Relaxed structures from a DFT study of randomly placed S atoms on C sites in TaC (Fm-3m); 2.9 per 100 lattice sites, or 6% of the C sites

They can include metastable forms, forms that only their symmetry keeps from distorting, and reference structures, such as a clean host or a free molecule. Many lattices were held, and may come from another functional. Learned potentials proposed many of the starting structures, and made any amorphous part.

A periodic cell (98 C, 6 S and 104 Ta atoms), relaxed in PBEsol with the lattice free:
208
Lattice="6.7147 -8.9595 6.7265 -11.2033 -6.7286 0.0003 4.4744 -6.7165 -11.2045" pbc="T T T"
Ta -2.248 -11.175 -9.182
C -4.49 -15.695 -8.951
Ta -0.021 -13.402 -8.963
C -4.481 -11.208 -8.975
C -0.008 -11.195 -8.963
Ta 2.239 -11.192 -8.975
C -2.243 -8.955 -8.964
C 2.251 -8.966 -8.967
Ta 4.484 -8.966 -8.974
Ta 2.252 -6.751 -8.971
C 4.484 -6.743 -8.969
Ta -4.484 -13.452 -8.946
C -2.25 -13.43 -8.948
Ta 0.01 -8.972 -8.946
Ta 0.016 -15.704 -6.951
Ta 2.248 -4.491 -6.933
Ta 2.245 -8.947 -6.754
Ta -2.26 -17.899 -6.713
C -0.003 -17.936 -6.723
C -2.234 -15.766 -6.708
Ta -4.497 -15.717 -6.723
C 2.242 -15.679 -6.742
Ta -2.238 -13.682 -6.717
C -4.482 -13.454 -6.731
Ta 2.245 -13.457 -6.709
C -0.008 -13.445 -6.732
C 4.489 -13.435 -6.736
Ta 6.71 -13.435 -6.71
C -6.793 -11.218 -6.724
Ta -4.677 -11.204 -6.738
S -2.224 -11.223 -6.723
Ta 0.225 -11.186 -6.741
C 2.312 -11.195 -6.736
Ta 4.452 -11.198 -6.733
C 6.698 -11.211 -6.72
C 0.006 -8.954 -6.727
C 4.479 -8.966 -6.737
Ta -2.213 -8.766 -6.709
Ta 0.018 -6.709 -6.716
C 2.237 -6.724 -6.736
Ta 4.463 -6.732 -6.699
C -4.473 -9.052 -6.64
C 2.219 -13.351 -4.564
C 4.458 -6.713 -4.553
Ta 2.225 -20.364 -4.493
C -0.008 -20.268 -4.485
Ta -0.264 -18.182 -4.486
C -2.343 -17.931 -4.47
S 2.17 -17.87 -4.467
Ta 4.665 -17.909 -4.487
C 6.773 -17.907 -4.47
C -4.555 -15.696 -4.478
Ta -2.459 -15.683 -4.46
S 0.038 -15.747 -4.476
C 4.573 -15.674 -4.489
Ta 6.708 -15.664 -4.482
C 8.958 -15.709 -4.483
Ta 2.489 -15.458 -4.507
Ta 8.937 -13.48 -4.49
Ta -4.475 -13.44 -4.499
C -2.245 -13.445 -4.488
Ta 4.49 -13.424 -4.496
C 6.709 -13.442 -4.477
Ta -0.032 -13.233 -4.513
Ta -6.521 -11.207 -4.456
C -4.417 -11.206 -4.469
Ta 2.245 -11.172 -4.487
C 4.478 -11.195 -4.478
Ta 6.722 -11.221 -4.475
C -0.028 -11.146 -4.483
C -6.733 -8.968 -4.462
Ta -4.473 -8.963 -4.487
Ta -0.021 -8.991 -4.487
C 2.239 -9.012 -4.484
Ta 4.5 -8.971 -4.491
C -2.242 -8.95 -4.466
Ta 2.201 -6.928 -4.509
C -4.489 -6.721 -4.459
Ta -2.256 -6.708 -4.466
C -0.011 -6.712 -4.478
Ta -0.208 -4.465 -4.47
S 2.235 -4.465 -4.471
Ta -2.288 -11.187 -4.259
Ta 2.227 -13.453 -2.47
Ta 4.456 -6.707 -2.467
Ta -0.007 -20.192 -2.26
Ta -2.241 -13.468 -2.259
C 8.946 -13.454 -2.308
Ta -6.736 -8.972 -2.257
Ta -2.26 -17.9 -2.233
C -0.013 -17.933 -2.244
Ta -4.521 -15.686 -2.224
C -2.246 -15.689 -2.238
C 2.242 -15.682 -2.233
Ta 4.471 -15.675 -2.242
C 6.728 -15.68 -2.239
C 0.003 -13.45 -2.245
C -4.505 -13.449 -2.236
C 4.478 -13.433 -2.246
Ta 6.709 -13.434 -2.25
C -6.736 -11.207 -2.225
Ta -4.507 -11.209 -2.208
C -2.245 -11.198 -2.168
Ta 0.022 -11.201 -2.209
C 2.235 -11.202 -2.228
Ta 4.458 -11.209 -2.233
C 6.698 -11.196 -2.232
C -8.966 -8.973 -2.244
C -4.488 -8.953 -2.23
C -0.016 -8.952 -2.24
C 4.461 -8.951 -2.234
Ta -2.249 -8.943 -2.229
Ta 2.235 -8.937 -2.228
C -6.729 -6.719 -2.239
Ta -4.502 -6.725 -2.223
C -2.258 -6.719 -2.241
Ta -0.014 -6.693 -2.249
C 2.228 -6.709 -2.249
Ta -2.229 -4.477 -2.224
C 0.002 -4.478 -2.237
Ta 0.013 -2.271 -2.241
Ta 2.229 -17.931 -2.018
Ta 0.024 -15.68 -2.011
Ta 2.243 -4.497 -2.01
C -6.732 -4.482 -0.063
Ta -0.025 -17.95 0.039
C -2.251 -17.925 0.012
Ta 2.244 -15.885 0.036
C -4.498 -15.684 0.002
Ta -2.259 -15.689 -0.001
C 4.48 -15.611 0.006
Ta -4.294 -13.445 -0.007
C -2.26 -13.439 -0.003
Ta -0.226 -13.42 0.013
S 2.221 -13.443 -0.009
Ta 4.666 -13.434 -0.001
C 6.792 -13.439 0
C 4.477 -11.266 -0.001
C -4.502 -11.201 -0.002
Ta -2.258 -11.178 0.006
C 0.004 -11.189 0.002
Ta 6.724 -11.207 0.017
Ta -6.718 -10.979 0.01
Ta 2.239 -10.99 0.013
Ta 4.476 -9.154 0.016
Ta -0.017 -8.952 -0.002
Ta -8.974 -8.936 0.007
C -6.725 -8.891 0.003
Ta -4.48 -8.947 0.032
C -2.25 -8.947 -0.01
C 2.223 -8.888 0.006
C -8.965 -6.784 0.001
Ta -6.716 -6.756 0.004
C -4.483 -6.718 0.004
Ta -2.236 -6.707 -0.009
C -0.092 -6.724 -0.001
Ta 2.01 -6.748 0.018
S 4.456 -6.705 -0.007
Ta -4.472 -4.489 -0.021
C -2.243 -4.483 0.005
Ta -0.02 -4.486 0.015
Ta -2.249 -2.257 0.011
C -0.001 -2.255 0.003
C -0.001 -15.673 0.078
C 2.24 -4.483 0.076
Ta -4.518 -15.676 2.241
Ta 0.003 -15.651 2.226
C -4.513 -13.447 2.239
C -6.728 -11.223 2.242
Ta -4.514 -11.238 2.219
C -2.251 -11.198 2.181
Ta 0.014 -11.206 2.224
C 2.23 -11.193 2.244
Ta 4.458 -11.202 2.24
Ta -6.733 -8.971 2.243
C -4.48 -8.96 2.174
C -0.004 -8.957 2.24
C 4.471 -8.958 2.248
Ta -2.232 -8.937 2.213
Ta 2.241 -8.933 2.247
C -2.246 -6.713 2.234
Ta -0.009 -6.713 2.244
C 0.003 -4.484 2.246
Ta 2.25 -4.501 2.226
Ta -2.257 -17.699 2.254
C -2.259 -15.614 2.252
Ta -2.259 -13.472 2.259
C 0.003 -13.427 2.253
C 4.395 -13.435 2.262
C 6.716 -11.194 2.252
C 2.234 -6.72 2.256
Ta 2.253 -13.437 2.464
Ta 4.461 -6.729 2.456
Ta -2.237 -11.19 4.269
C -4.49 -15.71 4.477
Ta -2.251 -15.681 4.489
Ta -4.483 -13.457 4.488
C -2.256 -13.433 4.484
Ta -0.035 -13.414 4.522
C -0.008 -11.189 4.475
Ta 2.24 -11.197 4.482
C 4.482 -11.208 4.49
Ta 0.014 -8.972 4.467
C 2.25 -8.966 4.476
Ta 4.485 -8.998 4.484
C 4.472 -6.742 4.542
C 2.23 -13.441 4.554
Ta 6.71 -8.964 6.709

A periodic cell (98 C, 6 S and 104 Ta atoms), relaxed in PBEsol with the lattice free:
208
Lattice="-11.1989 0.0013 -6.717 -4.4798 8.9544 8.9546 4.4841 8.9673 -8.9653" pbc="T T T"
Ta -4.67 8.939 -13.424
C -6.79 8.974 -13.448
C -6.701 11.207 -11.272
C -6.74 6.717 -11.192
Ta -4.498 6.711 -11.203
Ta -6.74 8.962 -11.212
C -4.473 8.967 -11.187
C -0.01 8.966 -11.206
Ta -4.447 11.22 -11.208
Ta -2.241 8.928 -10.98
Ta -8.961 11.198 -11.002
Ta -6.708 11.165 -9.143
C -6.717 13.46 -9.068
Ta -9.182 4.464 -8.959
S -6.712 4.501 -8.955
C -8.963 6.719 -8.96
Ta -6.726 6.945 -8.966
C -6.719 9.032 -8.964
C 2.238 8.966 -8.971
C -4.475 11.215 -8.956
Ta -2.217 11.237 -8.956
Ta -8.965 13.227 -8.978
C -4.491 6.724 -8.945
Ta -2.231 6.723 -8.939
Ta -8.978 8.988 -8.94
Ta -4.478 8.987 -8.935
C -2.239 8.97 -8.885
Ta 0.015 8.98 -8.941
C -8.965 11.131 -8.866
Ta -6.706 13.716 -6.991
C -6.706 2.247 -6.728
Ta -8.927 2.263 -6.727
C -8.965 4.492 -6.729
C -4.475 4.487 -6.714
Ta -2.232 4.469 -6.709
Ta -8.946 6.707 -6.732
C -6.716 6.672 -6.723
Ta -4.487 6.711 -6.708
C -2.248 6.723 -6.709
Ta -0.023 6.705 -6.704
C 2.229 6.661 -6.726
Ta 2.242 8.746 -6.73
Ta -6.732 8.803 -6.729
C -8.97 8.953 -6.708
C -4.49 8.966 -6.702
Ta -2.235 8.955 -6.723
C 0.01 8.954 -6.715
Ta -9.187 11.187 -6.712
Ta -4.272 11.208 -6.704
C -2.233 11.211 -6.709
Ta -0.194 11.194 -6.725
S 2.258 11.214 -6.729
C -8.949 13.456 -6.735
C -4.472 13.453 -6.732
Ta -2.219 13.468 -6.723
C -6.718 15.78 -6.741
S -6.73 11.28 -6.644
Ta -6.713 4.496 -6.502
Ta -8.949 15.699 -6.5
S -6.725 13.284 -4.581
C -11.284 13.43 -4.565
C -8.878 2.228 -4.482
C -4.478 2.226 -4.481
Ta -10.985 2.27 -4.485
Ta -6.726 2.478 -4.476
C -11.187 4.487 -4.506
Ta -8.936 4.481 -4.48
Ta -4.48 4.476 -4.469
C -2.248 4.491 -4.492
Ta -0.008 4.486 -4.485
C 2.23 4.482 -4.484
Ta -11.205 6.728 -4.504
C -8.971 6.718 -4.489
Ta -6.706 6.724 -4.469
C -4.46 6.716 -4.468
Ta -2.227 6.728 -4.486
C -0.011 6.723 -4.482
Ta 2.218 6.696 -4.458
C -6.722 8.85 -4.477
C -11.195 8.957 -4.495
Ta -8.944 8.963 -4.483
Ta -4.494 8.959 -4.477
C -2.244 8.951 -4.477
Ta 0.017 8.959 -4.487
C 2.233 8.958 -4.488
Ta -11.231 11.171 -4.475
C -8.967 11.194 -4.469
C -4.484 11.205 -4.467
Ta -2.238 11.177 -4.46
C 0.009 11.194 -4.491
Ta -9.167 13.439 -4.469
C -2.164 13.437 -4.486
Ta 0.026 13.442 -4.497
Ta -4.28 13.48 -4.493
Ta -11.203 15.677 -4.498
C -4.466 15.686 -4.492
C -6.705 4.583 -4.39
Ta -6.713 15.643 -4.423
C -8.963 15.67 -4.403
Ta -6.713 10.914 -4.207
Ta -11.217 13.431 -2.452
Ta -4.502 2.231 -2.259
C -2.245 2.244 -2.308
Ta 0.002 2.237 -2.264
Ta -11.222 4.482 -2.262
Ta -2.229 4.5 -2.26
C -0.075 4.489 -2.253
C -11.176 6.724 -2.274
Ta -8.931 6.71 -2.267
Ta -0.013 6.739 -2.261
Ta -11.208 8.967 -2.253
Ta -0.012 11.19 -2.254
C -4.477 13.433 -2.252
Ta -2.241 13.419 -2.252
C 0.006 13.446 -2.25
C -2.301 15.675 -2.251
Ta -0.214 15.683 -2.256
C -6.713 2.223 -2.227
C -8.948 4.486 -2.245
Ta -6.698 4.476 -2.247
C -4.467 4.484 -2.232
C -6.702 6.712 -2.229
Ta -4.475 6.722 -2.239
C -2.244 6.727 -2.247
C -8.947 8.948 -2.243
Ta -6.695 8.934 -2.195
C -4.468 8.946 -2.228
Ta -2.254 8.96 -2.248
C -0.013 8.956 -2.248
C -11.202 11.204 -2.248
Ta -8.974 11.206 -2.226
Ta -4.48 11.189 -2.228
C -2.243 11.193 -2.244
C -8.965 13.431 -2.225
C -6.713 15.682 -2.21
Ta -4.441 15.687 -2.243
C -6.723 11.204 -2.145
Ta -6.707 13.482 -2.084
Ta -2.25 2.229 -0.227
Ta -10.952 6.757 -0.066
C -11.19 8.898 -0.09
C -4.47 2.238 0.001
C -0.007 2.243 -0.008
Ta -8.94 4.465 -0.006
C -6.702 4.485 0.002
Ta -4.454 4.464 0.002
C -2.243 4.472 -0.012
Ta -0.03 4.48 -0.009
S -13.44 6.718 -0.012
C -8.863 6.727 -0.02
Ta -6.719 6.704 0.01
C -4.477 6.721 -0.012
Ta -2.245 6.724 0.003
C 0.005 6.723 -0.026
Ta -0.014 8.944 -0.015
Ta -8.937 8.978 -0.002
C -6.706 8.953 0.015
Ta -4.465 8.967 -0.004
C -2.245 8.966 -0.017
Ta -13.438 9.176 -0.016
Ta -11.205 11.021 -0.022
C -8.962 11.206 0.009
Ta -6.701 11.183 -0.012
C -4.47 11.192 0.005
Ta -2.232 11.21 -0.011
C -0.084 11.196 -0.009
C -13.444 11.279 -0.014
Ta -8.741 13.436 0.015
Ta -4.503 13.428 -0.009
C -2.259 13.438 -0.019
Ta -0.007 13.459 -0.006
C -4.48 15.68 0.003
Ta -2.257 15.671 -0.021
C 0.003 15.687 -0.026
C -6.645 13.432 0.059
Ta -11.21 8.935 2.03
C -2.228 6.802 2.143
C -4.463 4.472 2.23
Ta -2.24 4.695 2.221
Ta -8.956 6.731 2.235
C -6.694 6.723 2.24
Ta -4.447 6.728 2.223
Ta -2.245 8.941 2.219
C -13.445 8.962 2.234
C -8.941 8.967 2.241
Ta -6.695 8.965 2.228
C -4.472 8.97 2.229
Ta -8.968 11.208 2.247
C -6.714 11.193 2.247
Ta -4.479 11.209 2.235
C -2.257 11.193 2.225
C -4.482 13.435 2.237
Ta -2.249 13.461 2.225
Ta -2.219 6.72 4.254
C -2.239 4.475 4.455
Ta -6.712 6.715 4.465
C -4.463 6.718 4.477
Ta -8.741 8.922 4.463
S -11.183 9.038 4.481
C -6.637 8.96 4.468
Ta -4.479 8.957 4.467
C -2.242 8.964 4.461
Ta -6.711 11.211 4.501
C -4.473 11.202 4.458
Ta -2.235 11.224 4.459
Ta -6.732 8.958 6.711
C -4.476 8.952 6.708
Ta -4.485 8.959 8.939

A periodic cell (98 C, 6 S and 104 Ta atoms), relaxed in PBEsol with the lattice free:
208
Lattice="-0.0016 -8.9686 8.9645 -4.4859 8.9517 8.9484 -13.4488 -2.237 -2.2336" pbc="T T T"
Ta -13.421 -2.247 -2.215
Ta -13.437 -4.455 0.01
C -8.973 -2.253 -0.01
C -13.432 -2.231 0.011
Ta -11.196 -2.237 0.013
C -6.738 -0.074 -0.016
Ta -13.43 -0.011 0.007
C -11.202 -0.003 0.001
Ta -8.983 -0.014 0.01
Ta -4.493 -0.032 -0.003
C -2.231 0.006 0.058
Ta -4.482 -2.215 2.04
Ta -11.212 -4.487 2.246
C -8.96 -4.483 2.231
Ta -8.967 -2.252 2.211
C -6.722 -2.259 2.226
Ta -13.444 -2.22 2.25
C -11.205 -2.241 2.238
C -2.242 -2.226 2.249
C -13.377 0.02 2.25
Ta -11.221 -0.005 2.246
C -8.982 -0.019 2.23
Ta -6.73 -0.011 2.236
C -4.476 -0.012 2.223
Ta -2.236 0.012 2.23
C -11.214 2.235 2.249
Ta -8.987 2.226 2.229
C -6.715 2.155 2.238
C -13.373 -4.475 2.258
C -15.682 2.236 2.262
C -2.235 2.244 2.254
C -6.719 -4.483 4.414
S -13.448 -6.709 4.494
Ta -10.995 -6.73 4.494
C -8.905 -6.727 4.481
Ta -4.469 -4.762 4.453
C -11.212 -4.484 4.486
Ta -8.988 -4.486 4.475
C -2.214 -4.413 4.489
Ta -13.432 -4.248 4.491
S -4.496 -2.361 4.483
C -9.048 -2.261 4.464
C -13.439 -2.159 4.495
Ta -11.19 -2.228 4.472
Ta -6.948 -2.213 4.462
Ta -2.028 -2.224 4.489
Ta -13.462 -0.012 4.501
C -11.218 0.009 4.484
Ta -8.982 -0.029 4.457
C -6.734 -0.026 4.458
Ta -4.467 -0.016 4.456
C -2.234 0.002 4.48
Ta -15.701 2.233 4.474
C -13.457 2.245 4.492
Ta -11.215 2.247 4.491
C -9.06 2.213 4.483
Ta -6.958 2.167 4.515
Ta -2.031 2.209 4.504
S -4.483 2.33 4.472
C -15.687 4.479 4.494
Ta -13.469 4.483 4.491
C -11.231 4.462 4.479
Ta -8.994 4.466 4.481
C -6.719 4.344 4.582
Ta -6.706 -4.511 6.514
C -6.737 -2.248 6.637
C -13.435 -8.966 6.737
Ta -11.207 -8.951 6.719
C -8.972 -8.979 6.73
C -6.731 -6.752 6.709
Ta -4.491 -6.751 6.737
C -11.208 -6.724 6.727
Ta -8.968 -6.717 6.741
C -2.224 -6.718 6.726
C -13.438 -4.468 6.726
Ta -11.216 -4.495 6.713
C -8.965 -4.491 6.725
C -4.561 -4.475 6.706
Ta -2.456 -4.475 6.703
Ta -8.995 -2.257 6.719
C -15.682 -2.229 6.735
Ta -13.456 -2.222 6.727
C -11.226 -2.24 6.72
C -2.23 -2.233 6.725
Ta -15.661 0.021 6.722
C -13.449 0.009 6.733
Ta -11.226 0.001 6.719
C -9 -0.003 6.701
Ta -6.735 0.009 6.696
C -4.479 0.003 6.717
Ta -2.254 0.02 6.719
C -15.694 2.244 6.717
Ta -13.458 2.247 6.726
C -11.227 2.23 6.72
Ta -8.995 2.241 6.728
C -6.733 2.228 6.716
C -2.256 2.246 6.727
Ta -15.68 4.465 6.715
C -13.459 4.474 6.715
Ta -11.234 4.464 6.71
C -8.993 4.458 6.727
Ta -6.716 4.452 6.717
C -4.479 4.469 6.735
C -15.689 6.715 6.722
Ta -13.471 6.704 6.717
C -11.232 6.698 6.7
Ta -8.996 6.684 6.728
C -6.729 6.711 6.791
Ta -4.486 -2.209 6.927
Ta -4.479 2.211 6.923
Ta -13.445 -6.724 6.952
Ta -6.788 -2.006 8.745
Ta -6.76 -6.942 8.924
C -4.498 -6.718 8.893
Ta -2.206 -6.7 8.944
C -8.985 -2.242 8.947
C -11.225 -0.005 8.947
Ta -8.996 -0.007 8.948
C -6.733 0.102 8.854
Ta -11.229 2.237 8.945
C -8.996 2.24 8.942
Ta -6.755 2.263 8.937
C -15.683 4.482 8.949
Ta -13.45 4.458 8.946
C -11.214 4.465 8.946
Ta -8.979 4.468 8.948
Ta -11.239 6.713 8.94
C -8.98 6.695 8.889
C -13.433 -6.731 9.046
Ta -11.179 -6.74 8.975
C -8.96 -6.731 8.963
C -15.606 -4.472 8.976
Ta -13.437 -4.474 8.983
C -11.273 -4.489 8.967
Ta -9.179 -4.479 8.955
S -6.717 -4.451 9.016
Ta -4.265 -4.461 8.97
C -2.148 -4.477 8.972
Ta -15.676 -2.218 8.964
C -13.446 -2.226 8.957
Ta -11.215 -2.242 8.956
C -4.495 -2.244 9.038
Ta -2.203 -2.247 8.951
C -15.679 0.007 8.964
Ta -13.456 0.015 8.966
Ta -4.455 -0.012 8.969
Ta -15.66 2.242 8.953
C -13.444 2.234 8.956
C -4.474 2.251 9.012
C -6.733 4.488 8.966
Ta -4.484 4.505 8.988
Ta -6.714 6.701 8.951
C -4.476 6.722 8.964
Ta -4.47 -6.771 10.975
Ta -6.731 0.224 10.957
C -4.478 4.496 11.126
Ta -13.439 -6.707 11.198
Ta -15.669 -4.488 11.232
C -13.449 -4.486 11.222
Ta -11.216 -4.486 11.217
C -8.955 -4.505 11.198
C -4.485 -4.5 11.221
C -11.283 -2.25 11.193
Ta -9.181 -2.276 11.191
S -6.721 -2.258 11.202
C -15.61 -2.231 11.203
Ta -13.444 -2.247 11.206
Ta -4.254 -2.225 11.182
Ta -15.697 0.032 11.214
C -13.454 -0.006 11.188
Ta -11.216 -0.016 11.173
C -8.961 -0.029 11.175
C -4.483 0.011 11.2
C -15.681 2.243 11.204
Ta -13.447 2.236 11.178
C -11.211 2.215 11.175
Ta -8.978 2.216 11.166
Ta -4.468 2.248 11.174
C -6.727 2.304 11.194
Ta -11.199 4.457 11.201
C -8.972 4.475 11.182
Ta -6.755 4.471 11.202
Ta -2.245 -4.503 11.251
Ta -6.708 -4.736 11.463
Ta -4.45 4.472 13.209
C -13.456 -2.254 13.45
Ta -11.218 -2.304 13.43
C -8.985 -2.276 13.437
Ta -15.687 -2.247 13.445
C -4.504 -2.157 13.433
S -6.721 -0.068 13.388
C -15.687 -0.004 13.444
Ta -13.444 -0.031 13.431
C -11.281 -0.045 13.423
Ta -9.177 -0.016 13.405
Ta -4.258 -0.035 13.431
C -8.974 2.107 13.418
Ta -11.249 2.207 13.419
C -4.474 2.239 13.442
Ta -4.461 -4.233 13.463
Ta -6.683 2.402 13.471
Ta -6.783 -2.482 13.673
Ta -4.463 -2.211 15.692
C -4.507 -0.069 15.678
Ta -11.223 -0.038 15.659
C -8.976 -0.038 15.662
Ta -4.467 2.012 15.676
Ta -6.756 0.002 15.877
